Relaxed structures from a DFT study of AlEt3 adsorbed on bare Ge(100), with buckled dimers (p(2×2))

They can include metastable forms and reference structures, such as a clean host or a free molecule. Learned potentials proposed many of the starting structures, and made any amorphous part.

A slab (AlC6Ge56H31), relaxed in r2SCAN+rVV10 with the first 32 atoms held:
94
Lattice="11.3135 0 0 0 11.3135 0 0 0 31" pbc="T T F"
H 3.683 0.842 5.007
H 9.322 0.855 5
H 4.815 1.974 5.007
H 10.459 1.992 5
H 0.855 3.665 5
H 6.498 3.683 5.007
H 1.992 4.802 5
H 7.63 4.815 5.007
H 3.665 6.511 5
H 9.34 6.498 5.007
H 4.802 7.649 5
H 10.472 7.63 5.007
H 0.842 9.34 5.007
H 6.511 9.322 5
H 1.974 10.472 5.007
H 7.649 10.459 5
Ge 2.828 0 5.938
Ge 8.485 0 5.938
Ge 0 2.828 5.938
Ge 5.657 2.828 5.938
Ge 2.828 5.657 5.938
Ge 8.485 5.657 5.938
Ge 0 8.485 5.938
Ge 5.657 8.485 5.938
Ge 1.414 1.414 7.353
Ge 7.071 1.414 7.353
Ge 4.243 4.243 7.353
Ge 9.899 4.243 7.353
Ge 1.414 7.071 7.353
Ge 7.071 7.071 7.353
Ge 4.243 9.899 7.353
Ge 9.899 9.899 7.353
Ge 11.306 0.011 8.76
Ge 8.526 2.785 8.758
Ge 2.778 2.88 8.756
Ge 5.642 5.663 8.762
Ge 11.312 5.658 8.77
Ge 2.871 8.444 8.758
Ge 8.449 8.523 8.763
Ge 5.678 11.294 8.751
Ge 4.226 1.427 10.045
Ge 7.101 4.231 10.082
Ge 9.868 7.097 10.113
Ge 1.412 9.856 10.08
Ge 9.92 1.397 10.259
Ge 1.391 4.27 10.266
Ge 4.26 7.053 10.261
Ge 7.061 9.918 10.261
Ge 5.646 2.814 11.43
Ge 2.836 11.308 11.411
Ge 8.494 5.624 11.492
Ge 0.028 8.463 11.502
Ge 11.273 2.865 11.718
Ge 2.789 5.704 11.725
Ge 5.685 8.464 11.714
Ge 8.514 11.293 11.723
Ge 1.499 1.382 12.96
Ge 7.149 1.596 13.03
Ge 4.287 4.187 12.974
Ge 4.078 9.843 13.007
Ge 9.788 4.307 13.082
Ge 7.276 7.134 13.086
Ge 1.359 7.189 13.105
Ge 9.862 9.71 13.092
Ge 5.082 0.591 13.814
Ge 6.427 4.992 13.84
Ge 0.695 10.562 13.845
Ge 3.345 2.339 14.294
Ge 10.764 6.202 14.316
Ge 8.082 3.28 14.646
Ge 2.414 8.905 14.637
Ge 8.959 8.025 14.734
H 11.057 1.861 15.617
H 0.901 4.825 15.865
C 0.043 5.48 16.081
H 3.318 5.675 16.128
H 10.543 4.841 16.437
H 4.848 4.86 16.418
Al 2.542 2.644 16.618
H 1.515 0.338 16.741
C 11.102 1.652 16.692
H 1.247 7.155 16.771
H 10.399 0.835 16.884
C 3.949 5.245 16.911
C 0.401 6.548 17.102
C 1.214 1.307 17.161
H 10.713 2.537 17.198
H 10.872 7.225 17.266
H 4.262 6.067 17.56
C 3.23 4.134 17.684
H 0.663 6.113 18.071
H 1.222 1.174 18.248
H 2.389 4.548 18.255
H 3.901 3.713 18.445

A slab (AlC6Ge56H31), relaxed in r2SCAN+rVV10 with the first 32 atoms held:
94
Lattice="11.3135 0 0 0 11.3135 0 0 0 31" pbc="T T F"
H 3.683 0.842 5.007
H 9.322 0.855 5
H 4.815 1.974 5.007
H 10.459 1.992 5
H 0.855 3.665 5
H 6.498 3.683 5.007
H 1.992 4.802 5
H 7.63 4.815 5.007
H 3.665 6.511 5
H 9.34 6.498 5.007
H 4.802 7.649 5
H 10.472 7.63 5.007
H 0.842 9.34 5.007
H 6.511 9.322 5
H 1.974 10.472 5.007
H 7.649 10.459 5
Ge 2.828 0 5.938
Ge 8.485 0 5.938
Ge 0 2.828 5.938
Ge 5.657 2.828 5.938
Ge 2.828 5.657 5.938
Ge 8.485 5.657 5.938
Ge 0 8.485 5.938
Ge 5.657 8.485 5.938
Ge 1.414 1.414 7.353
Ge 7.071 1.414 7.353
Ge 4.243 4.243 7.353
Ge 9.899 4.243 7.353
Ge 1.414 7.071 7.353
Ge 7.071 7.071 7.353
Ge 4.243 9.899 7.353
Ge 9.899 9.899 7.353
Ge 11.305 0.011 8.759
Ge 8.527 2.789 8.754
Ge 2.786 2.87 8.758
Ge 0.003 5.656 8.764
Ge 5.648 5.663 8.763
Ge 2.877 8.441 8.757
Ge 8.445 8.527 8.766
Ge 5.673 11.288 8.757
Ge 4.237 1.43 10.061
Ge 7.109 4.229 10.082
Ge 9.868 7.087 10.102
Ge 1.435 9.874 10.076
Ge 9.913 1.394 10.252
Ge 1.394 4.269 10.255
Ge 4.267 7.058 10.263
Ge 7.047 9.907 10.275
Ge 2.831 0.011 11.445
Ge 5.655 2.823 11.43
Ge 8.446 5.693 11.491
Ge 0.01 8.488 11.476
Ge 8.479 0.009 11.716
Ge 11.268 2.871 11.701
Ge 2.824 5.666 11.71
Ge 5.675 8.455 11.749
Ge 1.466 1.398 12.995
Ge 7.14 1.621 13.046
Ge 4.343 4.179 12.955
Ge 4.073 9.852 13.036
Ge 9.703 4.231 13.058
Ge 7.176 7.018 13.113
Ge 1.438 7.215 13.074
Ge 9.839 9.737 13.059
Ge 5.065 0.621 13.809
Ge 10.595 6.356 13.838
Ge 0.659 10.576 13.871
Ge 3.338 2.346 14.278
Ge 6.213 5.063 14.279
Ge 8.043 3.288 14.699
Ge 8.904 8.033 14.653
Ge 2.394 8.92 14.679
H 0.228 3.63 15.588
H 4.51 6.029 15.937
H 1.987 5.436 15.973
C 5.417 5.434 16.073
H 5.127 4.429 16.434
C 0.347 4.146 16.546
Al 3.127 3.261 16.571
H 10.914 4.949 16.568
C 1.777 4.674 16.736
H 6.658 7.07 16.754
H 4.886 0.633 16.919
H 6.015 1.987 16.898
C 6.365 6.069 17.079
H 7.279 5.481 17.187
H 0.062 3.436 17.328
C 5.283 1.459 17.519
H 1.867 5.188 17.7
C 4.161 2.389 17.993
H 5.905 6.161 18.067
H 5.834 1.013 18.352
H 3.453 1.83 18.62
H 4.564 3.169 18.651

A slab (AlC6Ge56H31), relaxed in r2SCAN+rVV10 with the first 32 atoms held:
94
Lattice="11.3135 0 0 0 11.3135 0 0 0 31" pbc="T T F"
H 3.683 0.842 5.007
H 9.322 0.855 5
H 4.815 1.974 5.007
H 10.459 1.992 5
H 0.855 3.665 5
H 6.498 3.683 5.007
H 1.992 4.802 5
H 7.63 4.815 5.007
H 3.665 6.511 5
H 9.34 6.498 5.007
H 4.802 7.649 5
H 10.472 7.63 5.007
H 0.842 9.34 5.007
H 6.511 9.322 5
H 1.974 10.472 5.007
H 7.649 10.459 5
Ge 2.828 0 5.938
Ge 8.485 0 5.938
Ge 0 2.828 5.938
Ge 5.657 2.828 5.938
Ge 2.828 5.657 5.938
Ge 8.485 5.657 5.938
Ge 0 8.485 5.938
Ge 5.657 8.485 5.938
Ge 1.414 1.414 7.353
Ge 7.071 1.414 7.353
Ge 4.243 4.243 7.353
Ge 9.899 4.243 7.353
Ge 1.414 7.071 7.353
Ge 7.071 7.071 7.353
Ge 4.243 9.899 7.353
Ge 9.899 9.899 7.353
Ge 11.307 0.008 8.761
Ge 8.521 2.796 8.758
Ge 2.788 2.868 8.761
Ge 0.013 5.646 8.754
Ge 5.646 5.67 8.766
Ge 2.876 8.439 8.761
Ge 8.441 8.527 8.761
Ge 5.663 11.302 8.757
Ge 4.233 1.436 10.081
Ge 7.091 4.227 10.092
Ge 9.882 7.083 10.072
Ge 1.444 9.878 10.081
Ge 9.913 1.402 10.248
Ge 1.405 4.276 10.258
Ge 4.26 7.053 10.276
Ge 7.033 9.91 10.261
Ge 11.311 8.482 11.449
Ge 2.831 0.01 11.47
Ge 5.625 2.857 11.461
Ge 8.445 5.716 11.462
Ge 0.003 2.836 11.695
Ge 2.838 5.646 11.74
Ge 5.659 8.478 11.748
Ge 8.483 11.308 11.692
Ge 1.563 1.464 13.046
Ge 7.017 1.498 13.007
Ge 9.762 4.258 13.002
Ge 9.859 9.744 13.019
Ge 4.272 4.114 13.064
Ge 7.201 7.061 13.081
Ge 1.434 7.227 13.052
Ge 4.061 9.852 13.08
Ge 10.595 6.399 13.846
Ge 0.663 10.645 13.807
Ge 4.877 0.694 13.871
Ge 6.147 5.171 14.259
Ge 7.856 3.353 14.38
Ge 3.242 2.441 14.655
Ge 8.894 8.087 14.652
Ge 2.318 8.953 14.673
H 9.4 0.353 15.432
H 0.207 1.804 15.715
H 3.68 6.281 15.747
H 4.887 7.564 15.753
Al 9.6 3.402 16.089
C 5.7 5.588 16.141
H 0.422 5.822 16.206
C 4.595 6.627 16.236
C 9.936 0.475 16.378
C 10.691 1.808 16.435
H 10.6 10.922 16.489
H 5.409 4.647 16.615
H 6.619 5.933 16.624
H 9.245 5.886 16.719
C 9.872 5.069 17.092
H 9.189 0.398 17.172
C 0.023 5.522 17.184
H 4.342 6.861 17.274
H 11.176 1.932 17.412
H 0.678 4.724 17.545
H 0.15 6.38 17.85
H 9.495 4.86 18.105

A slab (AlC6Ge56H31), relaxed in r2SCAN+rVV10 with the first 32 atoms held:
94
Lattice="11.3135 0 0 0 11.3135 0 0 0 31" pbc="T T F"
H 3.683 0.842 5.007
H 9.322 0.855 5
H 4.815 1.974 5.007
H 10.459 1.992 5
H 0.855 3.665 5
H 6.498 3.683 5.007
H 1.992 4.802 5
H 7.63 4.815 5.007
H 3.665 6.511 5
H 9.34 6.498 5.007
H 4.802 7.649 5
H 10.472 7.63 5.007
H 0.842 9.34 5.007
H 6.511 9.322 5
H 1.974 10.472 5.007
H 7.649 10.459 5
Ge 2.828 0 5.938
Ge 8.485 0 5.938
Ge 0 2.828 5.938
Ge 5.657 2.828 5.938
Ge 2.828 5.657 5.938
Ge 8.485 5.657 5.938
Ge 0 8.485 5.938
Ge 5.657 8.485 5.938
Ge 1.414 1.414 7.353
Ge 7.071 1.414 7.353
Ge 4.243 4.243 7.353
Ge 9.899 4.243 7.353
Ge 1.414 7.071 7.353
Ge 7.071 7.071 7.353
Ge 4.243 9.899 7.353
Ge 9.899 9.899 7.353
Ge 11.298 0.01 8.756
Ge 8.526 2.79 8.76
Ge 2.785 2.873 8.761
Ge 0.012 5.641 8.758
Ge 5.651 5.666 8.762
Ge 2.874 8.441 8.756
Ge 8.442 8.529 8.759
Ge 5.661 11.309 8.762
Ge 4.218 1.44 10.089
Ge 7.088 4.22 10.091
Ge 9.878 7.084 10.072
Ge 1.435 9.882 10.065
Ge 9.92 1.402 10.257
Ge 1.395 4.262 10.267
Ge 4.262 7.048 10.26
Ge 7.05 9.923 10.257
Ge 0.009 8.472 11.436
Ge 2.811 0.002 11.455
Ge 5.667 2.822 11.482
Ge 8.485 5.664 11.472
Ge 8.475 0.017 11.706
Ge 0.004 2.821 11.726
Ge 2.838 5.65 11.725
Ge 5.639 8.503 11.71
Ge 7.172 7.084 13.044
Ge 1.469 7.24 13.05
Ge 9.912 9.777 12.975
Ge 4.064 9.892 13.021
Ge 1.582 1.447 13.064
Ge 7.088 1.56 13.066
Ge 4.206 4.074 13.076
Ge 9.737 4.196 13.063
Ge 10.674 6.306 13.836
Ge 4.98 0.658 13.937
Ge 6.344 4.939 13.866
Ge 0.704 10.632 13.889
Ge 8.974 8.031 14.466
Ge 3.253 2.39 14.715
Ge 8.045 3.251 14.689
Ge 2.419 8.924 14.684
H 6.132 9.639 15.37
H 8.2 11.162 15.481
H 5.707 0.019 15.742
H 10.916 11.213 15.754
C 6.282 10.419 16.121
C 7.728 10.732 16.376
H 8.686 5.921 16.797
H 0.092 8.854 16.75
C 11.149 10.997 16.821
Al 8.822 9.106 16.851
H 5.727 10.134 17.018
H 0.9 11.205 16.97
H 7.832 0.174 17.164
C 10.728 9.582 17.215
H 10.584 0.454 17.354
H 6.93 7.54 17.616
C 8.702 6.314 17.821
C 7.98 7.664 17.911
H 9.755 6.399 18.107
H 10.895 9.461 18.294
H 8.257 5.545 18.459
H 7.945 7.987 18.962

A slab (AlC6Ge56H31), relaxed in r2SCAN+rVV10 with the first 32 atoms held:
94
Lattice="11.3135 0 0 0 11.3135 0 0 0 31" pbc="T T F"
H 3.683 0.842 5.007
H 9.322 0.855 5
H 4.815 1.974 5.007
H 10.459 1.992 5
H 0.855 3.665 5
H 6.498 3.683 5.007
H 1.992 4.802 5
H 7.63 4.815 5.007
H 3.665 6.511 5
H 9.34 6.498 5.007
H 4.802 7.649 5
H 10.472 7.63 5.007
H 0.842 9.34 5.007
H 6.511 9.322 5
H 1.974 10.472 5.007
H 7.649 10.459 5
Ge 2.828 0 5.938
Ge 8.485 0 5.938
Ge 0 2.828 5.938
Ge 5.657 2.828 5.938
Ge 2.828 5.657 5.938
Ge 8.485 5.657 5.938
Ge 0 8.485 5.938
Ge 5.657 8.485 5.938
Ge 1.414 1.414 7.353
Ge 7.071 1.414 7.353
Ge 4.243 4.243 7.353
Ge 9.899 4.243 7.353
Ge 1.414 7.071 7.353
Ge 7.071 7.071 7.353
Ge 4.243 9.899 7.353
Ge 9.899 9.899 7.353
Ge 11.304 0.009 8.76
Ge 8.529 2.792 8.761
Ge 2.786 2.868 8.763
Ge 0.014 5.631 8.754
Ge 5.65 5.67 8.76
Ge 2.879 8.444 8.758
Ge 8.442 8.527 8.758
Ge 5.655 11.31 8.766
Ge 4.203 1.43 10.104
Ge 7.089 4.227 10.086
Ge 9.878 7.07 10.059
Ge 1.447 9.883 10.074
Ge 9.924 1.404 10.258
Ge 1.397 4.256 10.269
Ge 4.268 7.052 10.263
Ge 7.049 9.924 10.255
Ge 0.012 8.453 11.405
Ge 2.791 0.012 11.505
Ge 5.66 2.831 11.466
Ge 8.478 5.674 11.478
Ge 8.477 0.017 11.698
Ge 0.004 2.822 11.738
Ge 2.835 5.656 11.718
Ge 5.639 8.514 11.72
Ge 9.941 9.764 12.911
Ge 7.089 1.574 13.049
Ge 1.474 7.248 13.039
Ge 1.557 1.452 13.114
Ge 4.215 4.089 13.062
Ge 9.737 4.207 13.059
Ge 7.179 7.105 13.064
Ge 4.071 9.886 13.064
Ge 10.684 6.313 13.823
Ge 4.959 0.699 13.874
Ge 6.349 4.952 13.871
Ge 0.633 10.655 14.007
Ge 9.006 8.055 14.452
Ge 3.273 2.41 14.706
Ge 8.048 3.258 14.678
Ge 2.408 8.914 14.698
H 6.936 10.223 15.084
H 9.959 11.235 15.492
H 11.288 10.046 15.919
H 7.485 0.316 15.988
C 6.881 10.721 16.059
H 5.831 11.049 16.194
C 10.47 10.699 16.301
Al 9.214 9.162 16.824
H 9.307 5.984 16.907
H 0.346 1.087 17.034
C 7.363 9.8 17.178
H 6.696 8.936 17.273
C 10.967 0.32 17.395
H 11.13 7.637 17.534
H 10.123 0.844 17.851
C 9.388 6.406 17.916
C 10.102 7.763 17.901
H 7.319 10.322 18.141
H 0.162 11.079 18.186
H 8.368 6.49 18.3
H 9.904 5.661 18.53
H 10.212 8.127 18.932

A slab (AlC6Ge56H31), relaxed in r2SCAN+rVV10 with the first 32 atoms held:
94
Lattice="11.3135 0 0 0 11.3135 0 0 0 31" pbc="T T F"
H 3.683 0.842 5.007
H 9.322 0.855 5
H 4.815 1.974 5.007
H 10.459 1.992 5
H 0.855 3.665 5
H 6.498 3.683 5.007
H 1.992 4.802 5
H 7.63 4.815 5.007
H 3.665 6.511 5
H 9.34 6.498 5.007
H 4.802 7.649 5
H 10.472 7.63 5.007
H 0.842 9.34 5.007
H 6.511 9.322 5
H 1.974 10.472 5.007
H 7.649 10.459 5
Ge 2.828 0 5.938
Ge 8.485 0 5.938
Ge 0 2.828 5.938
Ge 5.657 2.828 5.938
Ge 2.828 5.657 5.938
Ge 8.485 5.657 5.938
Ge 0 8.485 5.938
Ge 5.657 8.485 5.938
Ge 1.414 1.414 7.353
Ge 7.071 1.414 7.353
Ge 4.243 4.243 7.353
Ge 9.899 4.243 7.353
Ge 1.414 7.071 7.353
Ge 7.071 7.071 7.353
Ge 4.243 9.899 7.353
Ge 9.899 9.899 7.353
Ge 11.287 0.019 8.749
Ge 8.51 2.793 8.765
Ge 2.811 2.856 8.763
Ge 0.016 5.652 8.761
Ge 5.64 5.673 8.754
Ge 2.865 8.445 8.76
Ge 8.441 8.528 8.762
Ge 5.674 11.298 8.77
Ge 4.251 1.438 10.116
Ge 7.072 4.241 10.085
Ge 9.879 7.089 10.08
Ge 1.419 9.895 10.058
Ge 1.42 4.255 10.244
Ge 9.895 1.383 10.26
Ge 4.271 7.06 10.264
Ge 7.049 9.902 10.282
Ge 8.488 5.658 11.448
Ge 0.003 8.496 11.45
Ge 2.872 11.25 11.442
Ge 5.744 2.778 11.515
Ge 8.45 0.017 11.745
Ge 11.295 2.857 11.669
Ge 2.814 5.676 11.72
Ge 5.645 8.472 11.756
Ge 1.443 1.352 12.993
Ge 4.352 4.203 13.05
Ge 9.725 4.193 13.028
Ge 7.243 7.041 13.018
Ge 1.429 7.242 13.05
Ge 9.82 9.722 13.043
Ge 4.138 9.932 13.074
Ge 7.051 1.512 13.152
Ge 3.66 1.931 13.844
Ge 10.611 6.329 13.805
Ge 0.669 10.518 13.812
Ge 6.428 5.045 14.275
Ge 5.327 0.276 14.528
Ge 8.927 8.001 14.637
Ge 2.409 8.945 14.628
Ge 8.151 3.176 14.708
H 1.26 3.998 14.979
H 2.507 6.173 15.307
H 5.978 7.955 15.453
Al 4.287 4.335 15.752
H 4.366 7.336 15.796
C 1.399 4.44 15.971
C 2.631 5.35 16.015
C 5.404 7.317 16.128
H 0.476 4.984 16.211
C 5.979 5.91 16.163
H 7.043 5.925 16.427
H 6.37 1.814 16.736
H 1.465 3.613 16.684
H 3.886 2.106 16.951
H 5.578 5.339 17.023
H 2.707 5.828 17.002
C 4.559 2.951 17.131
H 5.439 7.776 17.12
C 5.941 2.442 17.521
H 6.649 3.255 17.698
H 4.107 3.488 17.983
H 5.904 1.833 18.428

A slab (AlC6Ge56H31), relaxed in r2SCAN+rVV10 with the first 32 atoms held:
94
Lattice="11.3135 0 0 0 11.3135 0 0 0 31" pbc="T T F"
H 3.683 0.842 5.007
H 9.322 0.855 5
H 4.815 1.974 5.007
H 10.459 1.992 5
H 0.855 3.665 5
H 6.498 3.683 5.007
H 1.992 4.802 5
H 7.63 4.815 5.007
H 3.665 6.511 5
H 9.34 6.498 5.007
H 4.802 7.649 5
H 10.472 7.63 5.007
H 0.842 9.34 5.007
H 6.511 9.322 5
H 1.974 10.472 5.007
H 7.649 10.459 5
Ge 2.828 0 5.938
Ge 8.485 0 5.938
Ge 0 2.828 5.938
Ge 5.657 2.828 5.938
Ge 2.828 5.657 5.938
Ge 8.485 5.657 5.938
Ge 0 8.485 5.938
Ge 5.657 8.485 5.938
Ge 1.414 1.414 7.353
Ge 7.071 1.414 7.353
Ge 4.243 4.243 7.353
Ge 9.899 4.243 7.353
Ge 1.414 7.071 7.353
Ge 7.071 7.071 7.353
Ge 4.243 9.899 7.353
Ge 9.899 9.899 7.353
Ge 5.654 0 8.764
Ge 11.307 0.009 8.762
Ge 8.53 2.79 8.76
Ge 2.783 2.869 8.764
Ge 0.011 5.635 8.754
Ge 5.65 5.667 8.762
Ge 2.878 8.441 8.755
Ge 8.439 8.531 8.758
Ge 4.206 1.434 10.104
Ge 7.091 4.22 10.087
Ge 9.876 7.077 10.058
Ge 1.452 9.882 10.074
Ge 9.925 1.406 10.259
Ge 1.387 4.252 10.268
Ge 4.261 7.049 10.26
Ge 7.047 9.931 10.254
Ge 0.01 8.463 11.41
Ge 2.81 0.002 11.507
Ge 5.657 2.831 11.478
Ge 8.483 5.668 11.47
Ge 8.476 0.026 11.701
Ge 0 2.819 11.749
Ge 2.823 5.65 11.712
Ge 5.638 8.514 11.706
Ge 9.929 9.776 12.93
Ge 7.177 7.112 13.03
Ge 1.457 7.236 13.031
Ge 1.563 1.44 13.115
Ge 7.093 1.575 13.068
Ge 4.195 4.09 13.063
Ge 9.727 4.205 13.072
Ge 4.083 9.865 13.08
Ge 6.321 4.981 13.839
Ge 10.662 6.321 13.831
Ge 4.974 0.676 13.882
Ge 0.688 10.61 13.941
Ge 8.976 8.061 14.445
Ge 3.282 2.392 14.707
Ge 8.003 3.303 14.684
Ge 2.408 8.878 14.697
H 9.371 0.731 15.18
H 7.031 10.735 15.546
H 5.894 8.485 15.732
H 11.025 10.211 15.777
C 9.887 0.744 16.146
H 10.699 1.477 16.071
H 4.876 9.703 16.49
C 7.031 10.185 16.502
C 10.343 10.658 16.546
C 5.852 9.21 16.554
Al 8.824 9.335 16.734
H 9.169 1.137 16.869
H 10.361 6.517 16.913
H 6.91 10.958 17.274
H 10.967 10.697 17.448
H 5.852 8.63 17.481
C 10.416 7.098 17.843
H 11.295 7.745 17.758
H 8.272 7.226 18.119
C 9.132 7.903 18.068
H 10.619 6.382 18.645
H 9.179 8.387 19.054

A slab (AlC6Ge56H31), relaxed in r2SCAN+rVV10 with the first 32 atoms held:
94
Lattice="11.3135 0 0 0 11.3135 0 0 0 31" pbc="T T F"
H 3.683 0.842 5.007
H 9.322 0.855 5
H 4.815 1.974 5.007
H 10.459 1.992 5
H 0.855 3.665 5
H 6.498 3.683 5.007
H 1.992 4.802 5
H 7.63 4.815 5.007
H 3.665 6.511 5
H 9.34 6.498 5.007
H 4.802 7.649 5
H 10.472 7.63 5.007
H 0.842 9.34 5.007
H 6.511 9.322 5
H 1.974 10.472 5.007
H 7.649 10.459 5
Ge 2.828 0 5.938
Ge 8.485 0 5.938
Ge 0 2.828 5.938
Ge 5.657 2.828 5.938
Ge 2.828 5.657 5.938
Ge 8.485 5.657 5.938
Ge 0 8.485 5.938
Ge 5.657 8.485 5.938
Ge 1.414 1.414 7.353
Ge 7.071 1.414 7.353
Ge 4.243 4.243 7.353
Ge 9.899 4.243 7.353
Ge 1.414 7.071 7.353
Ge 7.071 7.071 7.353
Ge 4.243 9.899 7.353
Ge 9.899 9.899 7.353
Ge 11.307 0.006 8.762
Ge 8.52 2.793 8.758
Ge 2.787 2.872 8.76
Ge 0.013 5.648 8.756
Ge 5.643 5.67 8.763
Ge 2.875 8.439 8.762
Ge 8.445 8.525 8.76
Ge 5.664 11.301 8.757
Ge 4.223 1.431 10.077
Ge 7.087 4.226 10.086
Ge 9.877 7.077 10.077
Ge 1.436 9.87 10.085
Ge 9.916 1.402 10.249
Ge 1.405 4.279 10.262
Ge 4.262 7.054 10.277
Ge 7.037 9.907 10.258
Ge 2.823 0.004 11.466
Ge 5.605 2.868 11.452
Ge 8.455 5.691 11.457
Ge 11.304 8.475 11.463
Ge 0.008 2.833 11.698
Ge 2.838 5.654 11.748
Ge 5.667 8.475 11.744
Ge 8.481 11.31 11.688
Ge 1.568 1.466 13.049
Ge 7.054 1.547 12.987
Ge 9.809 4.297 13.003
Ge 9.857 9.749 13.032
Ge 4.265 4.112 13.073
Ge 7.205 7.044 13.067
Ge 1.46 7.25 13.079
Ge 4.085 9.875 13.061
Ge 4.92 0.715 13.841
Ge 0.669 10.653 13.817
Ge 10.618 6.434 13.87
Ge 6.149 5.164 14.26
Ge 7.957 3.443 14.369
Ge 3.255 2.427 14.658
Ge 8.88 8.082 14.653
Ge 2.357 8.989 14.677
H 11.12 2.415 15.519
H 10.008 0.114 15.618
H 3.749 6.413 15.753
H 5.031 7.622 15.762
H 6.018 10.63 16.01
Al 8.119 1.717 16.093
C 5.725 5.599 16.144
C 4.684 6.702 16.242
C 9.86 0.864 16.41
C 11.045 1.838 16.446
H 0.69 1.33 16.585
H 5.379 4.676 16.617
H 6.663 5.889 16.623
H 5.617 1.742 16.715
C 6.217 10.987 17.028
C 6.494 1.185 17.061
H 9.808 0.285 17.339
H 10.947 2.562 17.259
H 4.445 6.947 17.281
H 7.07 10.406 17.389
H 5.35 10.714 17.636
H 6.641 1.502 18.104

The free adsorbate (AlC6H15), relaxed in r2SCAN+rVV10:
22
AlC6H15
Al -0.001 0.009 0.03
C 0.116 -2.822 0.945
C -0.838 -1.687 0.555
H -0.413 -3.73 1.247
H 0.775 -3.095 0.118
H 0.764 -2.535 1.777
H -1.527 -1.477 1.386
H -1.503 -2.014 -0.256
C 2.504 1.577 -0.309
C 1.944 0.231 0.167
H 2.07 2.412 0.247
H 3.59 1.645 -0.194
H 2.281 1.755 -1.363
H 2.429 -0.591 -0.377
H 2.232 0.054 1.213
C -2.613 1.206 -0.746
C -1.113 1.496 -0.606
H -2.802 0.405 -1.464
H -3.05 0.884 0.202
H -3.18 2.079 -1.082
H -0.958 2.346 0.073
H -0.707 1.852 -1.563
